Relaxed point defects in CsVWO6 (Ima2)

Each is one defect in a periodic cell, named by the atoms that it adds and removes. Nearby atoms may have rearranged, and its site needn't be the most stable one. Unless it was free, the lattice is the bulk crystal's, which may come from another functional.

One O vacancy (Cs8O47V8W8, charge +2), loosely relaxed in r2SCAN:
71
Lattice="-7.2046 0 -7.337 7.2046 0 -7.337 -7.2046 -10.0471 0" pbc="T T T"
W -0.013 -0.039 -14.521
O -6.711 -8.79 -13.381
O -0.506 -1.273 -13.328
V -5.401 -7.306 -12.894
V -1.843 -2.629 -12.574
O -6.699 -6.326 -12.371
O -4.105 -6.324 -12.372
O -0.535 -3.784 -12.401
O -3.164 -3.784 -12.344
O -5.401 -8.312 -11.148
O -1.832 -1.929 -11.068
O -1.814 -5.689 -11.031
O -5.402 -4.401 -11.028
Cs -9.012 -8.857 -10.92
W 0 -5.022 -10.872
Cs 1.805 -1.335 -10.92
W -7.212 -5.009 -10.811
W -3.591 -5.008 -10.811
O -6.659 -6.321 -9.653
O -4.146 -6.32 -9.656
O -0.486 -3.739 -9.706
O -7.687 -3.791 -9.612
O -3.118 -3.789 -9.611
V -5.403 -7.845 -9.541
V -1.747 -2.383 -8.899
O -6.689 -8.746 -8.784
O -4.116 -8.744 -8.782
O -11.3 -8.742 -8.697
O -3.089 -1.249 -8.714
O -0.461 -1.21 -8.728
O 4.066 -1.211 -8.728
O -9.001 -9.373 -7.396
O -1.802 -9.373 -7.397
O -9.081 -3.078 -7.389
O -1.723 -3.078 -7.389
O -5.402 -0.661 -7.41
O 1.803 -0.59 -7.415
O 1.802 -6.892 -7.34
W -7.199 -9.999 -7.213
W -3.606 -9.998 -7.214
Cs -9.048 -6.224 -7.214
Cs -1.756 -6.226 -7.214
Cs -5.402 -3.779 -7.177
Cs 1.803 -3.701 -7.24
W -3.589 -0.039 -7.182
O -6.661 -8.675 -6.086
O -4.143 -8.676 -6.085
O -11.297 -8.789 -6.043
O -3.095 -1.273 -5.99
O -0.451 -1.201 -6.01
O 4.056 -1.201 -6.011
V -1.756 -2.628 -5.236
V -5.402 -7.503 -5.128
O -3.063 -3.784 -5.064
O -6.697 -6.319 -5.045
O -4.107 -6.318 -5.047
O -0.435 -3.783 -5.007
O -5.402 -4.381 -3.761
O -1.786 -5.689 -3.696
O -1.768 -1.929 -3.73
Cs -9 -8.858 -3.583
O -5.401 -8.182 -3.614
W -3.599 -5.023 -3.535
Cs 1.803 -1.289 -3.511
O -3.115 -3.74 -2.369
O -6.705 -6.261 -2.329
O -4.1 -6.262 -2.33
V -5.402 -7.665 -1.613
V -1.854 -2.385 -1.564
O -6.707 -8.743 -1.36
O -0.51 -1.251 -1.377

One Cs vacancy (Cs7O48V8W8, charge -1), loosely relaxed in r2SCAN:
71
Lattice="-7.2046 0 -7.337 7.2046 0 -7.337 -7.2046 -10.0471 0" pbc="T T T"
W -7.217 -10.046 -14.57
O -6.705 -8.788 -13.375
O -0.479 -1.263 -13.373
V -5.405 -7.465 -12.575
V -1.811 -2.602 -12.59
O -6.718 -6.315 -12.369
O -4.087 -6.314 -12.367
O -3.103 -3.768 -12.382
O -0.481 -3.757 -12.401
O -5.401 -8.183 -11.073
O -1.797 -5.69 -11.076
O -5.4 -4.381 -11.053
O -1.803 -1.891 -11.085
Cs -8.996 -8.826 -10.883
W -7.196 -5.029 -10.887
W -3.598 -5.036 -10.887
W 0.006 -5.015 -10.894
Cs 1.803 -1.296 -10.751
O -6.71 -6.295 -9.687
O -4.091 -6.296 -9.686
O -3.109 -3.772 -9.691
O -0.518 -3.765 -9.709
V -5.402 -7.626 -8.914
V -1.805 -2.422 -8.916
O -11.287 -8.773 -8.736
O -6.712 -8.791 -8.732
O -4.085 -8.792 -8.727
O -3.121 -1.256 -8.749
O -0.503 -1.253 -8.733
O 4.109 -1.253 -8.735
O -9.007 -9.385 -7.415
O -1.799 -9.385 -7.412
O -5.401 -6.932 -7.406
O 1.803 -6.932 -7.405
O -8.98 -3.113 -7.408
O -1.826 -3.109 -7.406
O -5.403 -0.654 -7.427
O 1.801 -0.652 -7.404
Cs -9.227 -6.151 -7.233
Cs -1.58 -6.148 -7.233
Cs -5.409 -3.817 -7.214
W -3.614 -0.004 -7.232
W -0.008 -0.003 -7.22
W 3.586 -0.009 -7.218
O -11.301 -8.787 -6.036
O -6.706 -8.793 -6.028
O -4.095 -8.797 -6.022
O -3.117 -1.262 -6.037
O -0.511 -1.251 -6.021
O 4.118 -1.256 -6.025
V -5.407 -7.439 -5.259
V -1.793 -2.604 -5.252
O -6.719 -6.28 -5.078
O -4.085 -6.281 -5.075
O -3.119 -3.758 -5.066
O -0.496 -3.768 -5.046
O -5.405 -8.15 -3.758
O -5.4 -4.368 -3.753
O -1.798 -5.691 -3.741
O -1.801 -1.893 -3.748
Cs 1.803 -1.276 -3.664
W -3.596 -5.025 -3.558
Cs -9.015 -8.826 -3.545
O -6.71 -6.292 -2.377
O -4.091 -6.295 -2.377
O -3.08 -3.768 -2.374
O -0.487 -3.772 -2.355
V -5.403 -7.611 -1.577
V -1.802 -2.424 -1.58
O -6.72 -8.773 -1.4
O -0.477 -1.259 -1.411

One V vacancy (Cs8O48V7W8, charge -5), loosely relaxed in r2SCAN:
71
Lattice="-7.2046 0 -7.337 7.2046 0 -7.337 -7.2046 -10.0471 0" pbc="T T T"
W -7.192 -9.932 -14.512
O -6.984 -8.584 -13.438
O -0.505 -1.149 -13.271
O -4.084 -5.818 -12.507
V -1.729 -2.452 -12.412
O -0.432 -3.64 -12.279
O -3.131 -3.455 -12.183
O -1.835 -5.617 -11.223
O -5.406 -8.46 -10.961
W -7.122 -5.062 -10.979
W -3.682 -5.062 -10.981
Cs -8.981 -8.788 -10.932
W -0.045 -5.109 -10.883
O -1.628 -1.763 -10.894
O -5.402 -4.194 -10.74
Cs 1.805 -1.458 -10.74
O -6.73 -6.398 -9.792
O -4.08 -6.399 -9.795
O -0.407 -3.917 -9.568
O -2.963 -3.843 -9.568
V -5.406 -7.903 -9.437
O -11.307 -9.032 -8.842
O -6.719 -8.892 -8.759
O -4.091 -8.891 -8.761
V -1.878 -2.593 -8.777
O -3.114 -1.404 -8.594
O -0.428 -1.422 -8.546
O 4.033 -1.422 -8.546
O -8.979 -9.397 -7.531
O -1.826 -9.396 -7.534
O -5.403 -6.923 -7.37
Cs -9.121 -6.287 -7.254
Cs -1.687 -6.286 -7.255
Cs -5.403 -3.792 -7.321
O 1.803 -0.69 -7.278
W -10.815 -9.934 -7.172
O -9.004 -3.231 -7.233
O -1.798 -3.231 -7.234
O -5.402 -0.6 -7.174
W -0.02 -0.038 -7.222
W 3.626 -0.038 -7.222
Cs 1.798 -3.85 -7.145
O -6.738 -8.742 -6.066
O -4.065 -8.741 -6.067
O -11.026 -8.585 -6.1
O -3.095 -1.15 -5.931
O -0.572 -1.115 -5.864
O 4.176 -1.114 -5.864
V -5.4 -7.236 -5.707
O -6.724 -6.154 -5.214
O -4.079 -6.151 -5.215
O 0.48 -5.818 -5.169
V -1.866 -2.451 -5.074
O -3.165 -3.639 -4.942
O -0.465 -3.453 -4.845
O -1.765 -5.613 -3.884
O -5.399 -8.064 -3.798
Cs -9.03 -8.787 -3.596
O -5.403 -4.554 -3.601
O -1.969 -1.761 -3.556
Cs 1.804 -1.153 -3.611
W -3.555 -5.104 -3.546
O -7.057 -6.572 -2.554
O -3.745 -6.569 -2.556
O -3.195 -3.914 -2.23
O -0.637 -3.843 -2.23
V -5.396 -7.855 -1.997
O -6.695 -9.032 -1.505
V -1.719 -2.592 -1.439
O -0.484 -1.402 -1.258
O -5.399 -6.759 -0.744

One V vacancy (Cs8O48V7W8, charge -6, atomic moments summing to 1 μB), loosely relaxed in r2SCAN:
71
Lattice="-7.2046 0 -7.337 7.2046 0 -7.337 -7.2046 -10.0471 0" pbc="T T T"
W -7.195 -9.937 -14.508
O -6.956 -8.566 -13.465
O -0.443 -1.134 -13.235
O -4.09 -5.784 -12.526
V -1.762 -2.393 -12.383
O -0.445 -3.604 -12.27
O -3.149 -3.412 -12.148
O -1.84 -5.593 -11.281
Cs -8.959 -8.781 -10.952
O -5.401 -8.517 -10.973
W -3.675 -5.05 -10.99
W -7.126 -5.048 -10.988
W -0.049 -5.09 -10.917
O -1.624 -1.736 -10.854
O -5.401 -4.185 -10.73
Cs 1.806 -1.456 -10.722
O -6.768 -6.408 -9.82
O -4.035 -6.409 -9.822
O -2.954 -3.871 -9.551
O -0.41 -3.925 -9.57
V -5.403 -7.832 -9.497
O -11.3 -9.033 -8.873
O -6.715 -8.991 -8.7
O -4.089 -8.991 -8.699
V -1.867 -2.624 -8.745
O -3.101 -1.432 -8.568
O -0.41 -1.474 -8.496
O 4.015 -1.475 -8.496
O -9.002 -9.418 -7.523
O -1.803 -9.418 -7.523
O -5.4 -6.947 -7.393
Cs -9.149 -6.308 -7.272
Cs -1.658 -6.307 -7.273
Cs -5.403 -3.767 -7.295
W 0.009 -0.014 -7.252
W 3.593 -0.015 -7.251
W -10.816 -9.94 -7.171
Cs 1.799 -3.84 -7.17
O -9.001 -3.276 -7.209
O -1.8 -3.276 -7.21
O -5.403 -0.606 -7.239
O 1.802 -0.766 -7.102
O -11.054 -8.568 -6.128
O -6.746 -8.738 -6.033
O -4.057 -8.739 -6.031
O -3.157 -1.136 -5.899
O -0.644 -1.087 -5.839
O 4.248 -1.089 -5.84
V -5.401 -7.249 -5.729
O -6.716 -6.136 -5.244
O -4.085 -6.135 -5.244
O 0.487 -5.781 -5.189
V -1.834 -2.392 -5.046
O -3.151 -3.605 -4.932
O -0.447 -3.41 -4.81
O -1.758 -5.592 -3.94
O -5.401 -8.041 -3.804
Cs 1.801 -1.129 -3.721
Cs -9.055 -8.781 -3.615
W -3.548 -5.089 -3.58
O -5.402 -4.557 -3.604
O -1.975 -1.734 -3.517
O -7.11 -6.564 -2.594
O -3.695 -6.564 -2.595
O -3.19 -3.924 -2.231
O -0.645 -3.87 -2.214
V -5.4 -7.883 -2.019
O -6.706 -9.032 -1.535
V -1.733 -2.621 -1.406
O -0.499 -1.43 -1.232
O -5.402 -6.744 -0.801

One W vacancy (Cs8O48V8W7, charge -6), loosely relaxed in r2SCAN:
71
Lattice="-7.2046 0 -7.337 7.2046 0 -7.337 -7.2046 -10.0471 0" pbc="T T T"
O -7.06 -8.583 -13.126
O -0.147 -1.463 -13.134
V -5.753 -7.72 -12.676
V -1.448 -2.331 -12.678
O -3.148 -3.765 -12.351
O -4.038 -6.289 -12.345
W -3.61 -5.02 -11.158
O -5.563 -8.16 -11.043
O -1.636 -1.888 -11.044
O -1.804 -5.73 -10.923
W -7.217 -5.012 -10.933
W 0.001 -5.043 -10.932
O -5.394 -4.314 -10.929
Cs -9.066 -8.889 -10.826
Cs 1.855 -1.165 -10.824
O -6.772 -6.291 -9.693
O -0.417 -3.75 -9.699
O -4.117 -6.285 -9.638
O -3.072 -3.763 -9.644
V -5.29 -7.463 -8.992
V -1.904 -2.581 -8.995
O -4.24 -8.834 -8.804
O -2.961 -1.217 -8.8
O -6.821 -8.744 -8.662
O -0.385 -1.291 -8.665
O -11.141 -8.695 -8.627
O 3.934 -1.357 -8.631
O -1.972 -9.197 -7.684
O -5.236 -0.853 -7.69
W -7.205 -10.04 -7.398
O -5.427 -6.879 -7.426
O -1.764 -3.172 -7.43
W -3.454 -10.026 -7.265
O -9.004 -9.431 -7.25
O 1.776 -6.933 -7.302
Cs -8.934 -6.312 -7.263
Cs 1.71 -3.726 -7.287
O -8.969 -3.115 -7.309
O 1.798 -0.619 -7.258
W -3.753 -0.03 -7.264
Cs -1.794 -6.281 -7.131
Cs -5.398 -3.773 -7.129
O -4.065 -8.719 -6.053
O -3.153 -1.347 -6.056
O -0.502 -1.277 -5.953
O -11.516 -8.928 -5.938
O -6.697 -8.784 -5.944
O 4.308 -1.131 -5.94
V -5.424 -7.625 -5.278
V -1.77 -2.423 -5.285
O -4.145 -6.264 -5.098
O 0.547 -6.126 -5.064
O -7.738 -3.92 -5.066
O -3.052 -3.791 -5.099
O -6.734 -6.359 -4.979
O -0.462 -3.69 -4.98
O -1.794 -5.733 -3.791
O -5.404 -4.32 -3.798
O -5.256 -8.228 -3.74
W -3.606 -5.02 -3.67
O -1.942 -1.818 -3.747
Cs -8.96 -8.827 -3.452
Cs 1.745 -1.216 -3.449
O -4.055 -6.265 -2.394
O -3.145 -3.783 -2.394
O -6.619 -6.224 -2.307
O -0.578 -3.815 -2.315
O -6.594 -8.701 -1.572
O -0.616 -1.331 -1.573
V -5.402 -7.582 -1.543
V -1.796 -2.461 -1.547

One W vacancy (Cs8O48V8W7, charge -5, atomic moments summing to 0.8 μB), loosely relaxed in r2SCAN:
71
Lattice="-7.2046 0 -7.337 7.2046 0 -7.337 -7.2046 -10.0471 0" pbc="T T T"
O -0.215 -1.415 -13.167
O -7.092 -8.578 -13.127
V -5.765 -7.747 -12.67
V -1.489 -2.331 -12.709
O -3.128 -3.822 -12.386
O -4.026 -6.351 -12.329
W -3.61 -5.048 -11.182
O -1.682 -1.919 -11.084
O -5.605 -8.166 -11.027
W 0.01 -5.05 -10.967
O -1.786 -5.721 -10.91
W -7.206 -5.017 -10.934
O -5.366 -4.327 -10.943
Cs 1.811 -1.169 -10.862
Cs -9.048 -8.904 -10.834
O -6.749 -6.255 -9.666
O -0.376 -3.727 -9.707
O -4.099 -6.306 -9.632
O -3.072 -3.779 -9.642
V -5.288 -7.449 -8.983
V -1.854 -2.679 -9.002
O -4.276 -8.857 -8.8
O -2.828 -1.19 -8.81
O 3.956 -1.334 -8.677
O -0.537 -1.205 -8.741
O -11.161 -8.707 -8.62
O -6.88 -8.675 -8.599
O -5.156 -0.959 -7.819
O -2.013 -9.213 -7.576
O -5.4 -6.888 -7.405
O -1.74 -3.231 -7.431
O 1.667 -0.683 -7.371
O 1.779 -6.93 -7.29
Cs -8.978 -6.25 -7.313
Cs 1.748 -3.771 -7.266
O -8.951 -3.104 -7.34
W -3.752 -0.063 -7.267
W 3.707 -0.023 -7.305
W -7.22 -9.87 -7.249
O -9.058 -9.41 -7.218
Cs -1.711 -6.3 -7.167
Cs -5.389 -3.786 -7.121
O -4.192 -8.813 -6.053
O -3.163 -1.367 -6.06
O -0.543 -1.269 -5.968
O 4.201 -1.204 -5.976
O -11.594 -8.996 -5.946
O -6.766 -8.776 -5.88
V -1.74 -2.427 -5.273
V -5.287 -7.534 -5.241
O -4.07 -6.285 -5.107
O -7.716 -3.909 -5.069
O -3.042 -3.794 -5.068
O -6.696 -6.359 -4.995
O 0.545 -6.127 -5.044
O -0.444 -3.681 -4.984
O -1.781 -5.709 -3.753
O -5.377 -4.334 -3.82
O -5.22 -8.179 -3.714
O -1.898 -1.821 -3.732
W -3.578 -4.95 -3.6
Cs 1.771 -1.205 -3.483
Cs -8.988 -8.831 -3.404
O -4.036 -6.247 -2.39
O -6.599 -6.202 -2.32
O -3.143 -3.752 -2.343
O -0.546 -3.771 -2.331
O -6.63 -8.664 -1.554
V -1.721 -2.424 -1.564
V -5.406 -7.582 -1.532
O -0.57 -1.275 -1.536

One interstitial O atom (Cs8O49V8W8, charge -2), loosely relaxed in r2SCAN:
73
Lattice="-7.2046 0 -7.337 7.2046 0 -7.337 -7.2046 -10.0471 0" pbc="T T T"
W -7.196 -10.033 -14.575
O -0.498 -1.275 -13.395
O -6.743 -8.814 -13.347
V -5.279 -7.46 -12.576
V -1.8 -2.56 -12.612
O -6.715 -6.342 -12.392
O -3.107 -3.727 -12.38
O -0.495 -3.727 -12.382
O -4.106 -6.222 -12.34
O -1.802 -5.849 -11.485
O -5.387 -4.424 -11.102
O -1.8 -1.872 -11.088
O -5.317 -8.139 -11.049
Cs -9.007 -8.795 -10.893
W -7.148 -5.057 -10.94
Cs 1.831 -1.236 -10.89
W -3.436 -4.93 -10.798
W -0.167 -4.935 -10.8
O -6.696 -6.296 -9.687
O -4.022 -6.198 -9.664
O 0.417 -6.199 -9.664
O -1.801 -4.6 -9.659
O -3.6 -3.335 -9.738
O 0.002 -3.337 -9.74
V -1.794 -2.668 -9.066
V -5.402 -7.597 -8.926
O 4.1 -1.293 -8.75
O -11.313 -8.753 -8.738
O -6.699 -8.757 -8.74
O -4.068 -8.758 -8.727
O -3.036 -1.163 -8.701
O -0.567 -1.166 -8.702
O -1.801 -3.167 -7.495
O -1.802 -9.404 -7.444
O -5.396 -6.893 -7.418
O 1.791 -6.889 -7.418
O -9.003 -3.168 -7.428
O -5.412 -0.651 -7.436
O 1.807 -0.654 -7.44
O -9.007 -9.299 -7.309
W -3.563 -0.058 -7.299
W -0.045 -0.053 -7.298
W -3.616 -10.041 -7.24
Cs -9.005 -6.239 -7.207
Cs -5.47 -3.799 -7.234
Cs 1.872 -3.798 -7.236
Cs -1.798 -6.322 -7.078
O -11.337 -8.767 -6.065
O -6.677 -8.772 -6.065
O 4.098 -1.276 -6.057
O -4.069 -8.819 -6.014
O -3.11 -1.266 -6.034
O -0.496 -1.268 -6.036
V -1.799 -2.615 -5.265
V -5.523 -7.46 -5.239
O -4.094 -6.344 -5.058
O -3.122 -3.766 -5.109
O -0.481 -3.766 -5.11
O -6.703 -6.227 -5.003
O -1.803 -5.673 -3.768
O -5.423 -4.427 -3.771
O -1.801 -1.922 -3.76
O -5.488 -8.141 -3.712
Cs -9.005 -8.855 -3.583
W -3.658 -5.051 -3.602
Cs 1.773 -1.236 -3.556
O -4.116 -6.295 -2.353
O -3.123 -3.772 -2.408
O -0.486 -3.774 -2.409
V -5.403 -7.594 -1.589
V -1.796 -2.47 -1.609
O -6.74 -8.757 -1.388
O -0.493 -1.292 -1.414

One interstitial O atom (Cs8O49V8W8, charge -1, atomic moments summing to 0.8 μB), loosely relaxed in r2SCAN:
73
Lattice="-7.2046 0 -7.337 7.2046 0 -7.337 -7.2046 -10.0471 0" pbc="T T T"
W -7.195 -10.033 -14.575
O -0.498 -1.27 -13.392
O -6.729 -8.811 -13.349
V -5.295 -7.474 -12.58
V -1.8 -2.548 -12.602
O -6.719 -6.345 -12.398
O -3.107 -3.718 -12.367
O -0.495 -3.718 -12.368
O -4.123 -6.206 -12.337
O -1.801 -5.856 -11.508
O -5.322 -8.138 -11.052
O -5.382 -4.426 -11.105
O -1.8 -1.866 -11.078
Cs -9.006 -8.801 -10.897
W -7.152 -5.067 -10.948
Cs 1.824 -1.232 -10.91
W -3.432 -4.93 -10.797
W -0.171 -4.932 -10.798
O -6.692 -6.296 -9.697
O -4.017 -6.201 -9.672
O 0.413 -6.202 -9.672
O -1.801 -4.604 -9.666
O -3.598 -3.333 -9.721
O 0 -3.335 -9.722
V -1.797 -2.687 -9.065
V -5.4 -7.597 -8.921
O -11.313 -8.753 -8.733
O -6.699 -8.756 -8.734
O -4.068 -8.76 -8.725
O 4.097 -1.297 -8.749
O -3.023 -1.167 -8.7
O -0.58 -1.168 -8.702
O -1.801 -3.168 -7.491
O -1.802 -9.409 -7.44
O -5.394 -6.892 -7.417
O 1.79 -6.889 -7.417
O -9.004 -3.164 -7.422
O -5.405 -0.647 -7.434
O 1.801 -0.649 -7.436
O -9.007 -9.295 -7.31
W -3.561 -0.053 -7.298
W -0.045 -0.05 -7.297
W -3.616 -10.04 -7.24
Cs -9.004 -6.228 -7.239
Cs -5.469 -3.8 -7.228
Cs 1.868 -3.801 -7.228
Cs -1.796 -6.329 -7.103
O -11.332 -8.754 -6.053
O -6.682 -8.756 -6.053
O 4.098 -1.272 -6.054
O -4.081 -8.815 -6.015
O -3.107 -1.261 -6.037
O -0.498 -1.262 -6.038
V -1.8 -2.615 -5.264
V -5.506 -7.475 -5.243
O -4.088 -6.347 -5.064
O -3.123 -3.769 -5.102
O -0.481 -3.768 -5.103
O -6.683 -6.209 -5.001
O -1.803 -5.678 -3.768
O -5.427 -4.429 -3.773
O -1.801 -1.925 -3.76
O -5.483 -8.14 -3.717
Cs -9.006 -8.865 -3.576
W -3.653 -5.062 -3.61
Cs 1.776 -1.23 -3.574
O -4.12 -6.296 -2.363
O -3.115 -3.78 -2.405
O -0.494 -3.782 -2.406
V -5.406 -7.595 -1.584
V -1.797 -2.475 -1.603
O -6.739 -8.759 -1.387
O -0.493 -1.296 -1.413

One interstitial O atom (Cs8O49V8W8, charge -3, atomic moments summing to 1 μB), loosely relaxed in r2SCAN:
73
Lattice="-7.2046 0 -7.337 7.2046 0 -7.337 -7.2046 -10.0471 0" pbc="T T T"
W -7.213 -10.042 -14.586
O -6.755 -8.813 -13.365
O -0.456 -1.281 -13.392
V -5.295 -7.473 -12.579
V -1.79 -2.513 -12.611
O -6.727 -6.339 -12.398
O -4.118 -6.249 -12.348
O -3.125 -3.821 -12.35
O -1.8 -5.926 -11.409
O -5.346 -8.163 -11.058
O -5.402 -4.419 -11.104
O -1.786 -1.848 -11.066
Cs -9.016 -8.771 -10.855
W -7.159 -5.063 -10.944
Cs 1.799 -1.248 -10.884
W -3.444 -4.903 -10.824
W -0.204 -4.919 -10.818
O -6.713 -6.292 -9.683
O -4.057 -6.216 -9.686
O -1.819 -4.583 -9.675
O -0.005 -3.355 -9.694
O -3.618 -3.33 -9.711
V -1.805 -2.677 -9.086
V -5.359 -7.571 -8.933
O -4.062 -8.763 -8.738
O -11.319 -8.739 -8.739
O -6.686 -8.734 -8.739
O 4.1 -1.31 -8.745
O -3.029 -1.143 -8.715
O -0.564 -1.146 -8.709
O -1.802 -9.408 -7.475
O -1.808 -3.144 -7.502
O -5.407 -0.652 -7.459
O 1.803 -0.65 -7.455
O -5.359 -6.883 -7.416
O 1.767 -6.882 -7.424
O -8.992 -3.172 -7.414
O -9.007 -9.268 -7.316
W -3.587 -0.036 -7.333
W -0.068 -0.018 -7.324
Cs -5.472 -3.81 -7.211
Cs 1.865 -3.806 -7.195
W 3.57 -0.016 -7.24
Cs -1.805 -6.32 -7.096
Cs -9.005 -6.228 -7.148
O -11.351 -8.763 -6.064
O -6.653 -8.759 -6.064
O 4.062 -1.291 -6.051
O -3.104 -1.243 -6.053
O -4.042 -8.819 -6.018
O -0.493 -1.237 -6.044
V -1.806 -2.59 -5.274
V -5.509 -7.472 -5.242
O -4.069 -6.336 -5.056
O -3.122 -3.743 -5.109
O -0.483 -3.742 -5.113
O -6.683 -6.253 -5.006
O -7.631 -3.811 -5
O -1.791 -5.667 -3.788
O -1.802 -1.901 -3.765
O -5.447 -8.162 -3.72
O -5.395 -4.424 -3.744
Cs -9.023 -8.871 -3.576
W -3.671 -5.057 -3.604
Cs 1.764 -1.242 -3.558
O -6.738 -6.219 -2.351
O -3.095 -3.776 -2.402
O -0.484 -3.77 -2.405
O -4.072 -6.3 -2.341
V -5.44 -7.563 -1.605
V -1.797 -2.493 -1.606
O -6.735 -8.759 -1.407
O -0.489 -1.302 -1.414

One interstitial Cs atom (Cs9O48V8W8, charge +1), loosely relaxed in r2SCAN:
73
Lattice="-7.2046 0 -7.337 7.2046 0 -7.337 -7.2046 -10.0471 0" pbc="T T T"
W 0.007 -0.003 -14.6
O -6.673 -8.787 -13.409
O -0.524 -1.266 -13.409
V -5.349 -7.434 -12.61
V -1.857 -2.611 -12.612
O -6.709 -6.324 -12.38
O -4.067 -6.256 -12.434
O -3.14 -3.789 -12.43
O -0.496 -3.723 -12.378
O -5.286 -8.102 -11.084
O -1.8 -5.657 -11.077
O -5.407 -4.393 -11.072
O -1.919 -1.946 -11.086
Cs -7.21 -10.043 -11.01
W -7.192 -5.09 -10.887
W -3.603 -5.023 -10.896
W -0.019 -4.959 -10.887
O -6.691 -6.319 -9.682
O -4.073 -6.29 -9.696
O -3.13 -3.761 -9.695
O -0.518 -3.735 -9.681
V -5.346 -7.607 -8.9
V -1.859 -2.438 -8.898
O -4.066 -8.802 -8.746
O -11.38 -8.742 -8.674
O -6.687 -8.737 -8.654
O -0.516 -1.313 -8.657
O 4.18 -1.299 -8.681
O -3.135 -1.242 -8.748
O -8.999 -9.392 -7.44
O -1.806 -9.392 -7.397
O -5.345 -6.907 -7.392
O 1.742 -6.875 -7.392
O -8.949 -3.17 -7.393
O -1.86 -3.142 -7.392
O -5.393 -0.658 -7.401
O 1.799 -0.658 -7.442
W -10.799 -10.041 -7.222
Cs -9.013 -6.26 -7.237
Cs -1.785 -6.251 -7.211
Cs -5.415 -3.798 -7.216
Cs 1.809 -3.786 -7.242
W 0.007 -0.002 -7.221
W 3.605 -0.001 -7.223
O -4.136 -8.798 -6.051
O -3.068 -1.253 -6.052
O -11.275 -8.779 -6.018
O -6.737 -8.78 -6.015
O -0.462 -1.278 -6.019
O 4.07 -1.273 -6.022
V -5.499 -7.409 -5.284
V -1.704 -2.636 -5.285
O -4.117 -6.291 -5.052
O -6.751 -6.229 -5.099
O -0.452 -3.818 -5.096
O -3.089 -3.754 -5.049
O -5.507 -8.119 -3.771
O -1.697 -1.927 -3.771
O -1.805 -5.699 -3.737
O -5.402 -4.349 -3.736
Cs -8.937 -8.754 -3.555
Cs -2.698 -8.481 -3.635
W -3.604 -5.021 -3.577
Cs -4.51 -1.565 -3.632
Cs 1.739 -1.295 -3.552
O -4.13 -6.27 -2.362
O -6.734 -6.249 -2.369
O -3.075 -3.779 -2.36
O -0.476 -3.804 -2.369
V -5.477 -7.565 -1.561
V -1.727 -2.478 -1.561
O -6.771 -8.755 -1.401
O -0.431 -1.292 -1.404

One interstitial V atom (Cs8O48V9W8, charge +5), loosely relaxed in r2SCAN:
73
Lattice="-7.2046 0 -7.337 7.2046 0 -7.337 -7.2046 -10.0471 0" pbc="T T T"
O -0.39 -1.36 -13.594
V -1.622 -2.517 -13.492
O -6.785 -8.83 -13.396
V -5.637 -7.638 -12.564
O -4.121 -6.438 -12.37
O -3.161 -3.718 -12.373
O -0.661 -3.671 -12.399
O -6.744 -6.322 -12.348
O -1.839 -5.622 -11.052
V -2.04 -3.266 -11.092
O -5.566 -8.222 -11.028
W -3.737 -5.359 -10.99
O -5.389 -4.466 -11.025
O -1.938 -1.633 -11.039
Cs 1.666 -1.259 -10.941
Cs -8.989 -8.768 -10.837
W -7.212 -5.07 -10.799
O -3.13 -3.726 -9.761
O -0.612 -3.64 -9.843
O -4.103 -6.41 -9.63
O -6.737 -6.316 -9.581
O 0.492 -6.216 -9.613
V -5.53 -7.641 -8.824
O 4.113 -1.215 -8.819
O -4.128 -8.828 -8.68
V -1.715 -2.377 -8.692
O -6.759 -8.826 -8.589
O -11.217 -8.743 -8.633
O -3.053 -1.308 -8.576
O -0.414 -1.303 -8.543
O -8.916 -3.229 -7.647
O -5.394 -0.606 -7.468
O -1.785 -9.431 -7.444
W -3.635 -9.97 -7.27
O -5.422 -6.978 -7.323
O 1.816 -6.945 -7.347
Cs -5.307 -3.797 -7.306
Cs 1.809 -3.792 -7.257
O 1.82 -0.642 -7.265
O -8.997 -9.417 -7.224
Cs -8.991 -6.311 -7.196
Cs -1.797 -6.299 -7.234
O -1.744 -3.201 -7.229
W -3.59 -0.031 -7.072
W -7.198 -10.037 -7.023
O 4.188 -1.373 -6.201
O -4.023 -8.8 -5.952
O -11.383 -8.859 -5.909
O -6.666 -8.8 -5.854
O -3.146 -1.315 -5.926
O -0.488 -1.291 -5.886
V -1.75 -2.728 -5.352
V -5.275 -7.514 -5.194
O -6.728 -6.301 -4.99
O -4.107 -6.248 -5.028
O -3.087 -3.79 -5.024
O -0.479 -3.805 -5.009
O -5.299 -8.104 -3.663
O -1.81 -5.685 -3.667
O -5.423 -4.362 -3.718
O -1.815 -1.894 -3.744
Cs -9.054 -8.819 -3.611
W -7.11 -5.156 -3.605
Cs 1.924 -1.257 -3.598
W -3.576 -4.988 -3.525
O -3.118 -3.69 -2.396
O -0.461 -3.722 -2.407
O -4.083 -6.221 -2.274
V -1.824 -2.21 -2.024
O -6.676 -8.711 -1.461
V -5.191 -7.535 -1.532
O -0.492 -1.179 -1.536
W -7.142 -9.907 -0.179
